Relaxed structures from a DFT study of these cases:
- the reaction Zr* + F* + CH4(g) → Zr(CH3)* + HF(g) at a top Zr atom (originally bonded to 6 F) on β-ZrF4(-111)
- the reaction Zr(CH3)* + 3 F* → Zr vacancy + ZrF3(CH3)(g) at a top Zr atom (originally bonded to 6 F) on β-ZrF4(-111)
- the reaction Zr* + 4 F* → Zr vacancy + ZrF4(g) at a top Zr atom (originally bonded to 6 F) on β-ZrF4(-111)
- the reaction Zr* + 4 F* + CH4(g) → Zr vacancy + ZrF3(CH3)(g) + HF(g) at a top Zr atom (originally bonded to 6 F) on β-ZrF4(-111)
- the etch reaction ZrF4(s) + CH4(g) → ZrF3(CH3)(g) + HF(g) of bulk ZrF4 (C2/c)
- the reaction Zr* + F* + Al(CH3)3(g) → Zr(CH3)* + AlF(CH3)2(g) at a top Zr atom (originally bonded to 6 F) on β-ZrF4(-111)
- the reaction Zr* + 4 F* + Al(CH3)3(g) → Zr vacancy + ZrF3(CH3)(g) + AlF(CH3)2(g) at a top Zr atom (originally bonded to 6 F) on β-ZrF4(-111)
- a top Zr atom (originally bonded to 6 F) carrying 1 CH3 (the surface has 1 F fewer) on β-ZrF4(-111)

They can include metastable forms and reference structures, such as a clean host or a free molecule. Learned potentials proposed many of the starting structures, and made any amorphous part.

A slab (CF107H3Zr27), relaxed in r2SCAN+rVV10 with the first 40 atoms held:
138
Lattice="12.5928 0 0 -5.6259 14.2797 0 0 0 30" pbc="T T F"
F 6.562 5.092 6
F 6.148 13.282 6.018
F -0.37 8.184 6.238
F 1.135 10.67 6.421
F 6.27 8.835 6.526
F -0.159 4.394 6.559
F 0.443 13.901 6.705
F 3.51 0.959 6.776
F 0.489 1.557 6.794
F 4.364 11.042 6.801
F -3.847 11.376 6.829
F 8.179 2.036 6.931
F 2.119 6.652 6.933
F -2.265 6.295 7.135
F 5.268 2.695 7.272
Zr 12.093 0.12 7.498
Zr 0.02 9.569 7.461
F -1.667 10.677 7.642
F 10.385 1.208 7.726
Zr 5.885 4.556 7.659
F 4.163 5.598 7.713
Zr 5.387 9.849 7.846
Zr 4.942 0.502 7.925
Zr -1.109 5.087 8.024
F 9.955 3.728 8.215
F 3.912 8.376 8.154
F -2.123 13.208 8.306
F -4.617 13.315 8.34
F 6.993 10.913 8.529
F 7.528 3.866 8.616
F 1.436 8.527 8.563
Zr -3.421 11.593 8.655
F 5.202 13.104 8.728
Zr 8.681 2.07 8.759
F 0.542 6.084 8.799
Zr 2.582 6.747 8.757
F -1.248 8.412 8.835
F 6.688 1.378 8.873
F 6.454 6.139 8.859
F 0.396 10.797 9.154
F -0.262 3.608 9.348
F 6.276 8.59 9.33
F -3.404 9.608 9.405
F 8.812 0.096 9.463
F -0.189 0.927 9.489
F 4.406 10.836 9.537
F 0.059 13.41 9.458
F 4.065 1.545 9.594
F 5.003 3.979 9.565
F 2.635 4.785 9.678
F -1.963 6.078 9.751
F 4.333 6.813 10.073
F 8.293 7.269 10.136
F 10.351 2.169 10.172
F -1.761 11.548 10.172
F 2.154 12.141 10.179
F 1.743 2.452 10.322
Zr -2.413 7.993 10.419
Zr 4.08 12.697 10.383
F -4.271 12.051 10.616
Zr 6.248 7.14 10.719
F 7.93 2.633 10.807
Zr 3.604 3.162 10.765
F 1.875 7.262 10.807
Zr 0.138 11.922 10.831
Zr -0.311 2.322 10.944
F -0.476 7.893 11.137
F 5.963 12.803 11.117
F 6.783 5.161 11.228
F 0.804 9.953 11.439
F 5.661 8.99 11.597
F 5.579 2.805 11.654
F -0.91 4.274 11.664
F -2.518 9.371 11.836
F -0.479 13.804 11.841
F 0.33 0.512 11.899
F 3.735 14.08 11.895
F 4.024 11.334 11.989
F 9.207 4.315 12.131
F 3.522 4.635 12.128
F -2.531 6.713 12.127
F 3.43 1.734 12.231
F 3.134 8.946 12.186
F -3.087 13.626 12.322
F 5.048 6.682 12.426
F 7.469 7.385 12.406
F 10.887 1.944 12.512
Zr 7.278 3.619 12.487
Zr 1.082 8.192 12.486
F -0.999 11.44 12.528
F 1.449 12.145 12.49
Zr -5.028 12.782 12.516
F 0.912 2.9 12.561
F -3.751 11.189 13.089
F 6.305 11.151 13.105
F -0.113 6.528 13.174
Zr -1.748 5.141 13.316
Zr 4.742 9.734 13.262
F 8.164 2.005 13.411
F 2.342 6.724 13.39
Zr 4.127 0.04 13.528
F -0.705 8.905 13.553
F 5.587 13.568 13.577
F 5.541 4.231 13.658
Zr 9.913 0.729 13.863
F 7.774 5.177 13.851
F 1.608 9.682 13.933
Zr 4.072 5.731 14.03
Zr -2.097 10.396 13.997
F 9.126 8.751 14.107
F 5.139 1.515 14.21
F 6.476 8.897 14.217
F -4.704 13.269 14.321
F 2.903 13.504 14.278
F 10.107 3.688 14.372
F 2.79 3.984 14.386
F -0.095 4.347 14.366
F 4.107 8.205 14.363
F 0.276 13.394 14.359
Zr 7.795 7.231 14.501
F 3.658 10.979 14.486
Zr 1.61 11.782 14.549
F -2.115 12.646 14.486
F 2.541 1.117 14.598
F -0.441 1.54 14.639
F 9.8 6.361 14.624
Zr 1.187 2.67 14.694
F 5.895 6.443 14.845
F -0.225 10.978 14.943
F 9.735 1.112 15.688
F 3.564 5.922 15.832
F -2.574 10.372 15.815
F 7.904 7.45 16.358
F 1.906 11.977 16.392
C 1.048 3.221 16.796
H 1.476 4.201 17.022
H 0.019 3.19 17.165
H 1.628 2.463 17.345

A slab (CF107H3Zr27), relaxed in r2SCAN+rVV10 with the first 40 atoms held:
138
Lattice="12.5928 0 0 -5.6259 14.2797 0 0 0 30" pbc="T T F"
F 6.562 5.092 6
F 6.148 13.282 6.018
F -0.37 8.184 6.238
F 1.135 10.67 6.421
F 6.27 8.835 6.526
F -0.159 4.394 6.559
F 0.443 13.901 6.705
F 3.51 0.959 6.776
F 0.489 1.557 6.794
F 4.364 11.042 6.801
F -3.847 11.376 6.829
F 8.179 2.036 6.931
F 2.119 6.652 6.933
F -2.265 6.295 7.135
F 5.268 2.695 7.272
Zr 12.093 0.12 7.498
Zr 0.02 9.569 7.461
F -1.667 10.677 7.642
F 10.385 1.208 7.726
Zr 5.885 4.556 7.659
F 4.163 5.598 7.713
Zr 5.387 9.849 7.846
Zr 4.942 0.502 7.925
Zr -1.109 5.087 8.024
F 9.955 3.728 8.215
F 3.912 8.376 8.154
F -2.123 13.208 8.306
F -4.617 13.315 8.34
F 6.993 10.913 8.529
F 7.528 3.866 8.616
F 1.436 8.527 8.563
Zr -3.421 11.593 8.655
F 5.202 13.104 8.728
Zr 8.681 2.07 8.759
F 0.542 6.084 8.799
Zr 2.582 6.747 8.757
F -1.248 8.412 8.835
F 6.688 1.378 8.873
F 6.454 6.139 8.859
F 0.396 10.797 9.154
F 6.292 8.607 9.323
F 8.805 0.078 9.428
F -0.346 3.64 9.441
F -3.414 9.603 9.378
F -0.153 1.021 9.468
F 3.982 1.601 9.532
F 4.357 10.813 9.51
F 0.034 13.417 9.48
F 5.019 4.01 9.56
F 2.645 4.788 9.645
F -1.972 6.059 9.755
F 4.33 6.826 10.074
F 8.291 7.259 10.101
F -1.781 11.541 10.184
F 2.115 12.139 10.191
F 10.338 2.1 10.271
Zr 4.046 12.659 10.336
Zr -2.428 7.981 10.404
F 1.677 2.605 10.533
F -4.307 12.052 10.595
Zr 6.25 7.16 10.708
F 7.927 2.623 10.785
Zr 3.627 3.196 10.767
F 1.862 7.256 10.813
Zr 0.113 11.908 10.853
Zr -0.343 2.313 11.041
F -0.503 7.827 11.146
F 5.898 12.807 11.124
F 6.844 5.193 11.184
F 0.752 9.917 11.44
F 5.588 2.846 11.61
F 5.591 9.009 11.567
F 0.272 0.467 11.839
F -0.829 4.233 11.808
F -2.535 9.367 11.792
F -0.508 13.751 11.867
F 3.572 14.013 11.861
F 3.998 11.324 11.955
F 9.264 4.239 12.11
F 3.533 4.677 12.103
F -2.581 6.693 12.13
F 3.468 1.725 12.177
F 3.07 8.962 12.214
F -3.122 13.648 12.301
F 5.094 6.679 12.418
F 7.467 7.484 12.37
Zr 7.282 3.663 12.45
Zr 1.036 8.155 12.497
F 1.434 12.083 12.527
Zr 7.544 12.772 12.487
F -0.999 11.396 12.552
F 10.881 1.89 12.702
F 0.816 2.653 12.867
F -3.787 11.183 13.026
F 6.254 11.181 13.108
F -0.142 6.515 13.224
Zr 4.707 9.743 13.248
F 8.075 2.005 13.392
Zr -1.823 5.164 13.37
F 2.329 6.694 13.38
Zr 4.076 0.084 13.541
F -0.781 8.896 13.542
F 5.65 4.276 13.606
F 5.533 13.645 13.578
F 7.847 5.285 13.739
Zr 9.66 0.612 13.762
F 5.318 1.464 14.03
F 9.085 8.793 14.046
F 1.518 9.613 13.982
Zr -2.155 10.408 14.004
Zr 4.102 5.776 14.054
F 6.443 8.925 14.204
F 4.112 8.175 14.327
F -4.73 13.26 14.288
F 3.182 3.944 14.402
F 3.574 10.948 14.447
F -2.168 12.632 14.44
F 0.196 13.306 14.422
F 2.763 13.432 14.358
F 9.958 3.812 14.472
F -0.208 4.333 14.458
Zr 7.789 7.282 14.486
F 2.684 1.248 14.578
Zr 1.483 11.687 14.591
F 9.812 6.464 14.663
Zr 1.314 2.947 14.899
F 5.932 6.438 14.872
F -0.331 10.897 15.042
F 9.877 1.155 15.542
H -0.054 0.548 15.554
F 3.543 6.053 15.82
F -2.729 10.408 15.797
C 0.288 1.435 16.087
F 7.904 7.548 16.335
F 1.886 11.845 16.417
F 1.545 3.988 16.456
H -0.554 1.925 16.59
H 0.991 1.101 16.859

A slab (CF107H3Zr27), relaxed in r2SCAN+rVV10 with the first 40 atoms held:
138
Lattice="12.5928 0 0 -5.6259 14.2797 0 0 0 30" pbc="T T F"
F 6.562 5.092 6
F 6.148 13.282 6.018
F -0.37 8.184 6.238
F 1.135 10.67 6.421
F 6.27 8.835 6.526
F -0.159 4.394 6.559
F 0.443 13.901 6.705
F 3.51 0.959 6.776
F 0.489 1.557 6.794
F 4.364 11.042 6.801
F -3.847 11.376 6.829
F 8.179 2.036 6.931
F 2.119 6.652 6.933
F -2.265 6.295 7.135
F 5.268 2.695 7.272
Zr 12.093 0.12 7.498
Zr 0.02 9.569 7.461
F -1.667 10.677 7.642
F 10.385 1.208 7.726
Zr 5.885 4.556 7.659
F 4.163 5.598 7.713
Zr 5.387 9.849 7.846
Zr 4.942 0.502 7.925
Zr -1.109 5.087 8.024
F 9.955 3.728 8.215
F 3.912 8.376 8.154
F -2.123 13.208 8.306
F -4.617 13.315 8.34
F 6.993 10.913 8.529
F 7.528 3.866 8.616
F 1.436 8.527 8.563
Zr -3.421 11.593 8.655
F 5.202 13.104 8.728
Zr 8.681 2.07 8.759
F 0.542 6.084 8.799
Zr 2.582 6.747 8.757
F -1.248 8.412 8.835
F 6.688 1.378 8.873
F 6.454 6.139 8.859
F 0.396 10.797 9.154
F 6.269 8.569 9.308
F -0.112 1.021 9.426
F -0.293 3.632 9.377
F -3.407 9.595 9.387
F 8.793 0.068 9.48
F 4.012 1.594 9.546
F 0.047 13.43 9.486
F 5.051 4 9.566
F 2.661 4.784 9.639
F 4.356 10.833 9.562
F -1.932 6.1 9.764
F 10.358 2.126 10.138
F 4.336 6.819 10.087
F 8.301 7.252 10.11
F -1.801 11.537 10.123
F 2.112 12.171 10.346
Zr -2.422 8.008 10.417
Zr 4.051 12.691 10.392
F 1.717 2.588 10.465
F -4.404 11.824 10.632
Zr 3.638 3.216 10.739
Zr 6.27 7.122 10.721
F 7.923 2.604 10.778
F 1.841 7.219 10.792
Zr 0.078 11.941 10.866
Zr -0.317 2.32 10.985
F -0.482 8.081 11.141
F 5.929 12.606 11.099
F 6.787 5.148 11.227
F 0.971 10.025 11.54
F 5.768 9.021 11.565
F 0.188 0.384 11.745
F 5.578 2.786 11.661
F -0.81 4.265 11.699
F -3.169 13.483 11.829
F -2.651 9.319 11.896
F -0.736 13.647 11.86
F 3.911 14.059 11.918
F 9.231 4.309 12.008
F 3.601 4.679 12.078
F -2.521 6.73 12.109
F 3.235 8.839 12.126
F 3.914 11.311 12.127
F 3.395 1.73 12.155
F 5.096 6.709 12.447
F 7.519 7.398 12.4
F -1.068 11.213 12.391
Zr 7.537 12.71 12.415
F 10.804 1.996 12.457
Zr 7.32 3.587 12.475
Zr 1.118 8.155 12.469
F 1.253 12.34 12.678
F 0.793 2.595 12.788
F -0.092 6.531 13.053
F 6.318 11.126 13.117
Zr 4.795 9.625 13.233
F -3.785 11.248 13.236
Zr -1.81 5.124 13.28
Zr 3.552 0.058 13.404
F 8.193 1.963 13.353
F 2.368 6.72 13.394
F -0.611 8.902 13.615
F 5.606 4.171 13.673
F 5.815 13.552 13.656
F 7.838 5.19 13.772
Zr 10.062 0.763 13.922
F -4.197 13.767 13.943
F 1.815 9.566 13.97
Zr -2.033 10.359 13.999
Zr 4.089 5.698 14.069
F 5.241 0.497 14.176
F -3.453 8.813 14.232
F 6.513 8.871 14.211
F 3.087 13.356 14.215
F 9.935 3.715 14.317
F 2.836 4.073 14.33
F -1.985 12.541 14.328
F -0.283 4.391 14.371
F 4.153 8.15 14.38
Zr 7.831 7.212 14.506
Zr 1.95 11.62 14.468
F 2.765 1.515 14.595
F 9.831 6.403 14.611
F 11.782 1.662 14.68
F 3.898 10.835 14.657
F 0.007 11.156 14.7
F 5.967 6.399 14.841
Zr 1.08 2.798 15.004
F 9.438 1.089 15.659
F 3.662 5.947 15.873
F -2.207 10.36 15.868
H 0.894 0.291 16.297
F 1.905 12.062 16.282
F 1.213 4.059 16.401
F 7.929 7.421 16.364
C 0.983 1.322 16.646
H 1.887 1.425 17.254
H 0.119 1.562 17.273

A slab (CF107H3Zr27), relaxed in r2SCAN+rVV10 with the first 40 atoms held:
138
Lattice="12.5928 0 0 -5.6259 14.2797 0 0 0 30" pbc="T T F"
F 6.562 5.092 6
F 6.148 13.282 6.018
F -0.37 8.184 6.238
F 1.135 10.67 6.421
F 6.27 8.835 6.526
F -0.159 4.394 6.559
F 0.443 13.901 6.705
F 3.51 0.959 6.776
F 0.489 1.557 6.794
F 4.364 11.042 6.801
F -3.847 11.376 6.829
F 8.179 2.036 6.931
F 2.119 6.652 6.933
F -2.265 6.295 7.135
F 5.268 2.695 7.272
Zr 12.093 0.12 7.498
Zr 0.02 9.569 7.461
F -1.667 10.677 7.642
F 10.385 1.208 7.726
Zr 5.885 4.556 7.659
F 4.163 5.598 7.713
Zr 5.387 9.849 7.846
Zr 4.942 0.502 7.925
Zr -1.109 5.087 8.024
F 9.955 3.728 8.215
F 3.912 8.376 8.154
F -2.123 13.208 8.306
F -4.617 13.315 8.34
F 6.993 10.913 8.529
F 7.528 3.866 8.616
F 1.436 8.527 8.563
Zr -3.421 11.593 8.655
F 5.202 13.104 8.728
Zr 8.681 2.07 8.759
F 0.542 6.084 8.799
Zr 2.582 6.747 8.757
F -1.248 8.412 8.835
F 6.688 1.378 8.873
F 6.454 6.139 8.859
F 0.396 10.797 9.154
F -0.243 3.61 9.325
F 6.245 8.56 9.339
F -0.202 0.969 9.432
F -3.414 9.625 9.408
F 4.885 4.029 9.456
F 4.388 10.825 9.532
F 0.045 13.429 9.486
F 8.837 0.117 9.554
F 4.059 1.561 9.606
F 2.569 4.794 9.689
F -1.953 6.101 9.747
F 4.33 6.784 10.081
F 8.292 7.278 10.128
F -1.77 11.545 10.149
F 10.337 2.2 10.191
F 2.159 12.168 10.19
F 1.747 2.403 10.346
Zr -2.423 8.008 10.431
Zr 4.09 12.672 10.389
Zr 6.267 7.069 10.736
F -4.196 12.031 10.669
Zr 3.579 3.214 10.751
F 1.846 7.272 10.815
Zr -0.31 2.337 10.927
F 7.898 2.549 10.881
Zr 0.125 11.934 10.853
F 6.05 12.565 11.007
F -0.509 7.998 11.162
F 6.852 5.134 11.326
F 0.862 9.973 11.444
F 5.51 3.063 11.453
F -0.844 4.292 11.641
F 5.698 8.952 11.604
F 0.194 0.415 11.743
F -2.649 9.373 11.882
F -0.536 13.714 11.921
F 4.116 14.031 11.946
F 4.034 11.32 12.005
F -2.551 6.702 12.096
F 9.234 4.229 12.237
F 3.407 4.652 12.151
F 3.165 8.917 12.187
F 3.579 1.811 12.348
F 5.051 6.658 12.427
F 7.496 7.382 12.427
Zr 7.565 12.751 12.385
Zr 1.087 8.206 12.496
F -1.042 11.334 12.477
F 1.454 12.153 12.494
F 10.989 2.003 12.554
F 0.903 2.76 12.574
Zr 7.205 3.405 12.597
F -3.321 13.743 12.574
F -0.144 6.551 13.124
F 6.347 11.124 13.084
F 6.171 1.701 13.271
Zr -1.766 5.116 13.282
Zr 4.773 9.682 13.258
F 2.307 6.736 13.418
F -3.791 11.371 13.355
F 8.583 1.986 13.478
F -0.706 8.909 13.605
Zr 4.381 0.338 13.71
F 5.429 4.208 13.692
F 6.09 13.546 13.716
Zr 10.161 0.714 13.949
F 7.727 5.07 13.909
F 1.639 9.694 13.929
Zr -2.063 10.407 14.024
Zr 4.063 5.754 14.05
F -3.459 8.801 14.223
F 6.481 8.875 14.227
F 3.202 13.41 14.237
F -0.017 4.391 14.308
F 4.119 8.147 14.355
F -1.917 12.871 14.401
F 0.55 13.524 14.403
F 2.369 1.142 14.528
F 10.222 3.786 14.536
F 2.784 3.999 14.457
Zr 7.806 7.173 14.499
F 3.733 10.914 14.514
Zr 1.714 11.821 14.548
F 9.785 6.377 14.573
F -0.475 1.551 14.698
Zr 1.184 2.753 14.754
F 5.903 6.429 14.851
F -0.169 11.072 14.868
F 4.724 1.228 15.338
F 9.837 0.994 15.769
F -2.499 10.569 15.841
F 3.564 5.951 15.855
F 7.909 7.406 16.356
F 1.989 11.945 16.399
C 0.985 3.118 16.895
H -0.056 3.138 17.229
H 1.457 4.067 17.174
H 1.5 2.317 17.445
